Relaxed surfaces of Mo3AlSi2N8OH3 (Cm)

Miller indices refer to the conventional cell with roughly a = 5.1 Å, b = 8.8 Å, c = 7.9 Å, beta = 77.2°. A slab's termination, or an adsorbate's site, needn't be the most stable one. Unless it was free, the lattice is the bulk crystal's, which may come from another functional.

A (001) slab (2 Al, 6 H, 6 Mo, 16 N, 2 O and 4 Si atoms), relaxed in r2SCAN+rVV10 with the first 15 atoms held:
36
Lattice="5.054 0 0 2.527 4.3791 0 0 0 29.147" pbc="T T F"
Mo 3.352 0 11.933
Mo 5.856 1.45 11.928
Mo 3.329 2.929 11.928
N 2.492 1.461 13.12
N 5.019 2.918 13.12
O 5.026 0 13.181
H 2.47 1.484 14.141
H 4.997 2.895 14.141
H 0.032 0 15.006
N 0.005 0 16.06
N 2.374 1.548 16.114
N 4.901 2.831 16.114
Al 3.227 0 16.63
Si 5.817 1.505 16.678
Si 3.29 2.874 16.678
H 1.82 0 7.348
N 1.762 0 8.369
N 4.132 1.548 8.383
N 6.659 2.831 8.383
Al 4.967 0 8.913
Si 2.53 1.524 8.965
Si 5.057 2.855 8.965
N 5.032 0 10.728
N 2.487 1.443 10.679
N 5.014 2.936 10.679
N 3.275 0 18.437
N 5.781 1.442 18.395
N 3.254 2.937 18.395
Mo 1.6 0 19.645
Mo 4.093 1.444 19.644
Mo 6.62 2.935 19.644
N 5.787 1.458 20.843
N 3.26 2.921 20.843
O 3.263 0 20.865
H 5.787 1.46 21.856
H 3.26 2.919 21.856

A (010) slab (3 Al, 9 H, 9 Mo, 24 N, 3 O and 6 Si atoms), relaxed in r2SCAN+rVV10:
54
Lattice="5.054 0 0 1.7612 7.7157 0 0 0 26.4341" pbc="T T F"
N 4.147 3.552 7.228
N 2.279 1.24 7.288
Si 2.741 2.817 7.492
H 4.115 5.396 7.476
N 4.125 6.439 7.482
Mo 2.655 7.629 7.547
Al 5.006 3.042 8.715
N 4.998 1.193 8.842
N 1.771 3.575 8.809
H 1.844 4.616 8.795
Mo 5.123 7.702 8.807
O 1.698 6.459 8.927
Mo 0.783 0.032 10.315
N 2.483 1.27 10.26
Si 2.549 2.993 10.333
N 4.166 3.541 10.347
H 4.24 5.542 10.321
N 4.256 6.566 10.314
Si 5.069 3.013 11.689
N 1.634 3.568 11.659
H 1.705 5.547 11.736
Mo 3.323 0.048 11.77
N 5.013 1.293 11.779
N 1.715 6.569 11.778
Mo 0.823 0.044 13.217
N 2.503 1.248 13.217
Al 2.481 3.067 13.217
N 4.32 3.623 13.217
H 4.346 4.674 13.217
O 4.257 6.515 13.217
Mo 3.323 0.048 14.665
N 5.013 1.293 14.655
Si 5.069 3.013 14.745
H 1.705 5.547 14.698
N 1.715 6.569 14.656
N 1.634 3.568 14.776
Mo 0.783 0.032 16.119
Si 2.549 2.993 16.101
N 4.166 3.541 16.087
H 4.24 5.542 16.113
N 4.256 6.566 16.12
N 2.483 1.27 16.174
O 1.698 6.459 17.507
N 4.998 1.193 17.592
N 1.771 3.575 17.625
H 1.844 4.616 17.639
Mo 5.123 7.702 17.627
Al 5.006 3.042 17.719
Si 2.741 2.817 18.942
Mo 2.655 7.629 18.888
H 4.115 5.396 18.958
N 4.125 6.439 18.952
N 2.279 1.24 19.146
N 4.147 3.552 19.207

A (110) slab (3 Al, 9 H, 9 Mo, 24 N, 3 O and 6 Si atoms), relaxed in r2SCAN+rVV10 with the first 20 atoms held:
54
Lattice="5.056 0 0 0.8803 7.8651 0 0 0 27.2138" pbc="T T F"
Mo 1.754 7.017 11.335
O 2.544 0.38 11.584
H 2.514 2.16 11.989
N 2.528 3.199 12.17
Si 0.845 3.824 12.196
N 0.919 5.508 12.529
Mo 4.266 6.736 12.757
N 0.019 0.038 12.997
H 5.066 1.046 13.166
N 5.059 3.004 13.435
Si 3.453 3.532 13.672
N 3.415 5.229 13.942
Mo 1.735 6.453 14.214
N 3.43 7.62 14.43
H 2.581 0.759 14.621
N 2.684 2.704 14.953
Al 0.917 3.217 15.019
N 0.895 4.991 15.409
Mo 4.284 6.168 15.629
O 0.898 7.397 15.879
O 0.212 0.785 7.144
H 5.015 3.21 7.56
N 5.04 4.19 7.856
N 3.324 6.515 8.109
Si 3.536 4.905 8.154
Mo 1.818 7.834 8.465
H 2.607 2.002 8.921
N 2.432 0.995 8.966
N 2.544 3.915 9.093
Si 0.929 4.468 9.299
N 0.88 6.175 9.563
Mo 4.222 7.325 9.935
N 5.013 0.637 10.155
H 5.056 1.634 10.379
N 5.246 3.614 10.629
Al 3.455 4.049 10.726
N 3.408 5.835 11.104
H 5.06 1.323 16.284
N 5.091 2.355 16.465
Si 3.397 2.947 16.504
N 3.445 4.655 16.8
Mo 1.714 5.894 17.034
N 3.417 7.051 17.305
H 2.543 0.191 17.501
N 2.589 2.196 17.81
Si 0.938 2.588 18.079
N 0.891 4.353 18.195
Mo 4.233 5.559 18.47
N 0.835 6.8 18.761
H 0.911 7.837 18.877
N 5.234 1.824 19.326
Al 3.641 2.571 19.309
Mo 1.756 5.287 19.716
N 3.357 4.31 19.835

A (111) slab (3 Al, 9 H, 9 Mo, 24 N, 3 O and 6 Si atoms), relaxed in r2SCAN+rVV10 with the first 20 atoms held:
54
Lattice="5.056 0 0 -1.6457 8.226 0 0 0 26.6779" pbc="T T F"
N 0.003 5.885 11.176
Mo 0.873 1.502 11.396
N 2.541 0.383 11.822
H 0.01 4.074 11.968
N 0.019 3.126 12.351
Al 0.917 6.893 12.416
N 2.684 6.421 12.627
Mo 3.385 2.005 12.756
N 0.039 0.839 13.202
H 2.581 4.588 13.36
N 2.55 3.632 13.72
Si 3.375 7.455 13.797
Mo 0.854 2.525 14.146
N 0.002 6.908 14.101
H -0.012 5.927 14.489
N 2.535 1.338 14.553
O 0.018 4.198 15.073
Si 0.927 7.976 15.209
N 2.533 7.402 15.282
Mo 3.403 3.02 15.502
Mo 3.387 0.027 7.493
N 3.33 7.256 7.492
H 2.432 2.668 8.085
N 2.442 1.662 8.221
Al 3.64 5.656 8.279
N 0.144 4.874 8.456
Mo 0.814 0.453 8.688
N 0.905 7.54 9.149
H 0.022 3.073 9.218
N -0.002 2.11 9.603
Si 0.819 5.84 9.62
N 2.558 5.435 9.899
Mo 3.351 1.018 10.067
H 2.619 4.44 10.21
N 3.4 8.048 10.468
O 2.543 2.679 10.973
Si 3.458 6.441 11.097
N -0.004 1.895 15.935
H 2.463 5.596 16.018
N 2.471 4.66 16.432
Al 0.051 0.166 16.54
Mo 0.817 3.522 16.841
N 0.197 8.009 16.754
N 2.548 2.462 17.366
H 0.138 6.216 17.383
N -0.103 5.227 17.535
Si 2.484 0.832 18.006
Mo 3.491 4.29 18.186
N 4.177 0.27 18.26
N -0.138 2.981 18.714
H 2.547 7.574 18.725
Si 0.219 1.426 19.063
O 2.691 5.316 19.311
N 1.639 0.754 19.436
